Relaxed surfaces of NaNb2O5 (Cmcm)

Miller indices refer to the conventional cell with roughly a = 3.9 Å, b = 10.3 Å, c = 10.8 Å. A slab's termination, or an adsorbate's site, needn't be the most stable one. Unless it was free, the lattice is the bulk crystal's, which may come from another functional.

A (021) slab (4 Na, 8 Nb and 20 O atoms), relaxed in r2SCAN:
32
Lattice="3.8437 0 0 1.9218 11.8867 0 0 0 25.3689" pbc="T T F"
O 1.934 10.617 8.253
Na 3.855 8.986 8.411
O 3.855 5.523 8.877
Nb 1.934 5.454 9.445
O 1.934 7.735 9.391
O 1.934 3.576 9.791
Nb 1.934 11.508 9.785
O 1.934 0.078 10.066
O 3.855 1.643 10.644
O 1.934 10.028 11.007
Nb 1.934 2.126 11.061
O 1.934 5.936 11.206
Nb 1.934 8.024 11.235
O 3.855 8.068 11.827
Na 3.855 10.553 12.132
O 1.934 3.167 12.558
O 1.934 0.725 12.798
Na 1.934 5.225 13.224
O 1.934 7.71 13.53
Nb 3.855 7.754 14.121
O 3.855 9.842 14.151
Nb 1.934 1.766 14.296
O 3.855 5.751 14.35
O 3.855 2.248 14.712
O 1.934 3.814 15.29
O 1.934 0.315 15.565
Nb 3.855 4.27 15.571
Nb 3.855 10.324 15.911
O 3.855 8.044 15.965
O 1.934 10.255 16.479
Na 1.934 6.792 16.946
O 3.855 5.161 17.103

A (021) slab with H added as an adsorbate (1 H, 8 Na, 16 Nb and 40 O atoms), relaxed in r2SCAN with the first 32 atoms held:
65
Lattice="7.6874 0 0 1.9218 11.8867 0 0 0 25.3689" pbc="T T F"
O 1.934 10.617 7.003
O 5.777 10.617 7.003
Na 3.855 8.986 7.161
Na 7.699 8.986 7.161
O 3.855 5.523 7.627
O 7.699 5.523 7.627
O 1.934 7.735 8.141
O 5.777 7.735 8.141
Nb 1.934 5.454 8.195
Nb 5.777 5.454 8.195
O 1.934 3.576 8.541
O 5.777 3.576 8.541
Nb 1.934 11.508 8.535
Nb 5.777 11.508 8.535
O 1.934 0.078 8.816
O 5.777 0.078 8.816
O 3.855 1.643 9.394
O 7.699 1.643 9.394
Nb 1.934 2.126 9.811
Nb 5.777 2.126 9.811
O 1.934 10.028 9.757
O 5.777 10.028 9.757
O 1.934 5.936 9.956
O 5.777 5.936 9.956
Nb 1.934 8.024 9.985
Nb 5.777 8.024 9.985
O 3.855 8.068 10.577
O 7.699 8.068 10.577
Na 3.855 10.553 10.882
Na 7.699 10.553 10.882
O 1.934 3.167 11.308
O 5.777 3.167 11.308
O 5.782 0.736 11.53
O 1.93 0.721 11.582
Na 1.938 5.219 11.971
Na 5.772 5.227 11.974
O 1.938 7.69 12.279
O 5.773 7.685 12.282
O 7.696 9.809 12.833
Nb 7.7 7.735 12.872
Nb 3.855 7.785 12.903
Nb 5.779 1.8 13.019
O 3.857 9.765 12.987
Nb 1.932 1.751 13.082
O 3.85 5.718 13.067
O 7.705 5.739 13.084
O 3.861 2.256 13.438
O 7.694 2.26 13.449
O 1.937 3.798 14.046
O 5.774 3.821 14.035
O 5.778 0.358 14.273
Nb 3.854 4.279 14.31
Nb 7.701 4.282 14.333
O 1.934 0.37 14.423
Nb 7.698 10.366 14.574
O 3.855 7.908 14.721
O 7.699 8.051 14.69
Nb 3.855 10.373 14.816
O 1.861 10.293 15.122
O 5.849 10.294 15.124
O 3.856 5.156 15.842
O 7.699 5.192 15.846
Na 1.981 6.903 15.799
Na 5.731 6.899 15.799
H 3.853 9.731 16.513

A (021) slab with H added as an adsorbate (1 H, 8 Na, 16 Nb and 40 O atoms), relaxed in r2SCAN with the first 32 atoms held:
65
Lattice="7.6874 0 0 1.9218 11.8867 0 0 0 25.3689" pbc="T T F"
O 1.934 10.617 7.003
O 5.777 10.617 7.003
Na 3.855 8.986 7.161
Na 7.699 8.986 7.161
O 3.855 5.523 7.627
O 7.699 5.523 7.627
O 1.934 7.735 8.141
O 5.777 7.735 8.141
Nb 1.934 5.454 8.195
Nb 5.777 5.454 8.195
O 1.934 3.576 8.541
O 5.777 3.576 8.541
Nb 1.934 11.508 8.535
Nb 5.777 11.508 8.535
O 1.934 0.078 8.816
O 5.777 0.078 8.816
O 3.855 1.643 9.394
O 7.699 1.643 9.394
Nb 1.934 2.126 9.811
Nb 5.777 2.126 9.811
O 1.934 10.028 9.757
O 5.777 10.028 9.757
O 1.934 5.936 9.956
O 5.777 5.936 9.956
Nb 1.934 8.024 9.985
Nb 5.777 8.024 9.985
O 3.855 8.068 10.577
O 7.699 8.068 10.577
Na 3.855 10.553 10.882
Na 7.699 10.553 10.882
O 1.934 3.167 11.308
O 5.777 3.167 11.308
O 1.892 0.731 11.532
O 5.819 0.73 11.528
Na 1.999 5.2 12.004
Na 5.713 5.202 12.005
O 1.945 7.712 12.276
O 5.767 7.707 12.276
Nb 3.856 7.684 12.871
Nb 7.7 7.729 12.865
O 7.693 9.824 12.881
O 3.861 9.85 12.877
Nb 1.948 1.776 13.032
Nb 5.763 1.782 13.024
O 7.7 5.743 13.075
O 3.855 5.807 13.105
O 3.856 2.2 13.276
O 7.697 2.281 13.454
O 1.965 3.814 14.089
O 5.746 3.818 14.088
O 1.934 0.322 14.29
O 5.777 0.312 14.278
Nb 7.699 4.267 14.318
Nb 3.855 4.166 14.625
Nb 3.857 10.325 14.619
Nb 7.699 10.336 14.629
O 7.699 8.037 14.692
O 3.856 8.089 14.691
O 1.929 10.245 15.193
O 5.782 10.248 15.186
Na 1.943 6.827 15.724
Na 5.769 6.825 15.724
H 3.861 2.843 15.849
O 7.699 5.167 15.838
O 3.854 5.427 15.865

A (021) slab with N added as an adsorbate (1 N, 8 Na, 16 Nb and 40 O atoms), relaxed in r2SCAN with the first 32 atoms held:
65
Lattice="7.6874 0 0 1.9218 11.8867 0 0 0 25.3689" pbc="T T F"
O 1.934 10.617 7.003
O 5.777 10.617 7.003
Na 3.855 8.986 7.161
Na 7.699 8.986 7.161
O 3.855 5.523 7.627
O 7.699 5.523 7.627
O 1.934 7.735 8.141
O 5.777 7.735 8.141
Nb 1.934 5.454 8.195
Nb 5.777 5.454 8.195
O 1.934 3.576 8.541
O 5.777 3.576 8.541
Nb 1.934 11.508 8.535
Nb 5.777 11.508 8.535
O 1.934 0.078 8.816
O 5.777 0.078 8.816
O 3.855 1.643 9.394
O 7.699 1.643 9.394
Nb 1.934 2.126 9.811
Nb 5.777 2.126 9.811
O 1.934 10.028 9.757
O 5.777 10.028 9.757
O 1.934 5.936 9.956
O 5.777 5.936 9.956
Nb 1.934 8.024 9.985
Nb 5.777 8.024 9.985
O 3.855 8.068 10.577
O 7.699 8.068 10.577
Na 3.855 10.553 10.882
Na 7.699 10.553 10.882
O 1.934 3.167 11.308
O 5.777 3.167 11.308
O 5.769 0.743 11.516
O 1.927 0.71 11.614
Na 1.991 5.226 11.979
Na 5.714 5.246 11.987
O 5.755 7.648 12.286
O 1.947 7.674 12.291
O 7.64 9.758 12.809
Nb 7.699 7.705 12.904
Nb 3.857 7.986 12.923
O 3.84 9.762 12.881
Nb 5.768 1.812 13
O 7.721 5.696 13.068
Nb 1.934 1.64 13.186
O 3.831 5.729 13.186
O 3.856 2.248 13.391
O 7.693 2.25 13.406
O 5.76 3.756 13.975
O 1.944 3.716 14.175
O 5.796 0.401 14.267
Nb 7.694 4.249 14.322
Nb 3.854 4.28 14.35
O 1.949 0.372 14.476
Nb 7.718 10.395 14.542
O 7.666 7.988 14.684
O 3.947 8.088 14.801
O 1.741 10.098 15.156
Nb 3.978 10.206 15.333
O 6.034 10.193 15.323
O 7.483 5.056 15.848
O 4.051 5.022 15.916
Na 5.707 6.808 15.919
Na 2.083 8.141 16.38
N 3.726 9.932 16.987

A (021) slab with N added as an adsorbate (1 N, 8 Na, 16 Nb and 40 O atoms), relaxed in r2SCAN with the first 32 atoms held:
65
Lattice="7.6874 0 0 1.9218 11.8867 0 0 0 25.3689" pbc="T T F"
O 1.934 10.617 7.003
O 5.777 10.617 7.003
Na 3.855 8.986 7.161
Na 7.699 8.986 7.161
O 3.855 5.523 7.627
O 7.699 5.523 7.627
O 1.934 7.735 8.141
O 5.777 7.735 8.141
Nb 1.934 5.454 8.195
Nb 5.777 5.454 8.195
O 1.934 3.576 8.541
O 5.777 3.576 8.541
Nb 1.934 11.508 8.535
Nb 5.777 11.508 8.535
O 1.934 0.078 8.816
O 5.777 0.078 8.816
O 3.855 1.643 9.394
O 7.699 1.643 9.394
Nb 1.934 2.126 9.811
Nb 5.777 2.126 9.811
O 1.934 10.028 9.757
O 5.777 10.028 9.757
O 1.934 5.936 9.956
O 5.777 5.936 9.956
Nb 1.934 8.024 9.985
Nb 5.777 8.024 9.985
O 3.855 8.068 10.577
O 7.699 8.068 10.577
Na 3.855 10.553 10.882
Na 7.699 10.553 10.882
O 1.934 3.167 11.308
O 5.777 3.167 11.308
O 1.932 0.743 11.521
O 5.773 0.713 11.609
Na 1.883 5.247 12
Na 5.826 5.221 11.984
O 1.926 7.657 12.286
O 5.784 7.672 12.278
O 3.848 9.766 12.811
Nb 3.859 7.704 12.917
Nb 7.698 7.969 12.89
O 7.703 9.757 12.879
Nb 1.923 1.818 13.001
O 3.876 5.707 13.104
Nb 5.783 1.646 13.183
O 7.677 5.744 13.18
O 3.846 2.236 13.418
O 7.707 2.24 13.387
O 1.92 3.759 14.013
O 5.793 3.696 14.102
O 1.924 0.401 14.281
Nb 3.866 4.231 14.336
Nb 7.692 4.289 14.351
O 5.787 0.384 14.49
Nb 3.854 10.409 14.536
O 3.859 8.015 14.704
O 7.698 8.088 14.762
O 2.143 10.132 15.235
O 5.57 10.142 15.22
Nb 7.705 10.203 15.291
O 3.829 4.923 15.911
O 7.728 4.968 15.938
Na 1.815 7.916 16.217
Na 5.893 7.959 16.236
N 7.692 9.757 16.938

A (021) slab with N added as an adsorbate (1 N, 8 Na, 16 Nb and 40 O atoms), relaxed in r2SCAN with the first 32 atoms held:
65
Lattice="7.6874 0 0 1.9218 11.8867 0 0 0 25.3689" pbc="T T F"
O 1.934 10.617 7.003
O 5.777 10.617 7.003
Na 3.855 8.986 7.161
Na 7.699 8.986 7.161
O 3.855 5.523 7.627
O 7.699 5.523 7.627
O 1.934 7.735 8.141
O 5.777 7.735 8.141
Nb 1.934 5.454 8.195
Nb 5.777 5.454 8.195
O 1.934 3.576 8.541
O 5.777 3.576 8.541
Nb 1.934 11.508 8.535
Nb 5.777 11.508 8.535
O 1.934 0.078 8.816
O 5.777 0.078 8.816
O 3.855 1.643 9.394
O 7.699 1.643 9.394
Nb 1.934 2.126 9.811
Nb 5.777 2.126 9.811
O 1.934 10.028 9.757
O 5.777 10.028 9.757
O 1.934 5.936 9.956
O 5.777 5.936 9.956
Nb 1.934 8.024 9.985
Nb 5.777 8.024 9.985
O 3.855 8.068 10.577
O 7.699 8.068 10.577
Na 3.855 10.553 10.882
Na 7.699 10.553 10.882
O 1.934 3.167 11.308
O 5.777 3.167 11.308
O 5.349 0.778 11.419
O 2.084 0.75 11.505
Na 1.962 5.226 11.968
Na 5.811 5.215 11.967
O 5.774 7.605 12.311
O 1.921 7.748 12.314
Nb 5.943 1.616 12.948
Nb 3.854 7.747 12.911
O 4.063 9.782 12.926
N 9.14 11.829 12.942
Nb 2.049 1.804 12.991
O 7.726 5.687 13.041
Nb 7.682 7.757 12.979
O 7.4 9.711 12.989
O 3.884 5.715 13.064
O 3.887 2.333 13.274
O 7.794 2.378 13.342
O 1.995 3.801 13.972
O 5.834 3.755 14.082
Nb 8.279 10.913 14.196
Nb 3.92 4.247 14.286
Nb 7.746 4.261 14.289
O 2.089 0.491 14.37
O 5.327 0.598 14.515
O 3.706 7.935 14.699
Nb 3.854 10.486 14.657
O 7.784 7.776 14.76
O 2.068 10.317 15.356
O 5.199 10.058 15.717
O 3.771 5.027 15.848
Na 1.951 6.634 15.833
O 7.92 4.975 15.879
Na 5.757 7.865 15.886

A (021) slab (8 Na, 16 Nb and 40 O atoms), relaxed in r2SCAN with the first 32 atoms held:
64
Lattice="7.6874 0 0 1.9218 11.8867 0 0 0 25.3689" pbc="T T F"
O 1.934 10.617 7.003
O 5.777 10.617 7.003
Na 3.855 8.986 7.161
Na 7.699 8.986 7.161
O 3.855 5.523 7.627
O 7.699 5.523 7.627
O 1.934 7.735 8.141
O 5.777 7.735 8.141
Nb 1.934 5.454 8.195
Nb 5.777 5.454 8.195
O 1.934 3.576 8.541
O 5.777 3.576 8.541
Nb 1.934 11.508 8.535
Nb 5.777 11.508 8.535
O 1.934 0.078 8.816
O 5.777 0.078 8.816
O 3.855 1.643 9.394
O 7.699 1.643 9.394
Nb 1.934 2.126 9.811
Nb 5.777 2.126 9.811
O 1.934 10.028 9.757
O 5.777 10.028 9.757
O 1.934 5.936 9.956
O 5.777 5.936 9.956
Nb 1.934 8.024 9.985
Nb 5.777 8.024 9.985
O 3.855 8.068 10.577
O 7.699 8.068 10.577
Na 3.855 10.553 10.882
Na 7.699 10.553 10.882
O 1.934 3.167 11.308
O 5.777 3.167 11.308
O 1.934 0.725 11.548
O 5.776 0.725 11.549
Na 1.934 5.226 11.974
Na 5.778 5.226 11.973
O 1.934 7.711 12.283
O 5.777 7.71 12.281
Nb 3.856 7.754 12.874
Nb 7.699 7.754 12.874
O 3.859 9.842 12.901
O 7.692 9.842 12.901
Nb 1.933 1.765 13.046
Nb 5.777 1.766 13.047
O 3.857 5.749 13.1
O 7.698 5.75 13.101
O 3.855 2.248 13.462
O 7.699 2.25 13.462
O 1.934 3.814 14.04
O 5.777 3.811 14.044
O 1.932 0.315 14.317
O 5.778 0.315 14.318
Nb 3.855 4.269 14.321
Nb 7.699 4.269 14.321
O 3.859 8.044 14.718
O 7.694 8.044 14.717
Nb 3.854 10.324 14.662
Nb 7.698 10.325 14.661
O 1.933 10.25 15.231
O 5.776 10.258 15.229
Na 1.933 6.78 15.72
Na 5.777 6.794 15.69
O 3.85 5.161 15.854
O 7.703 5.158 15.855
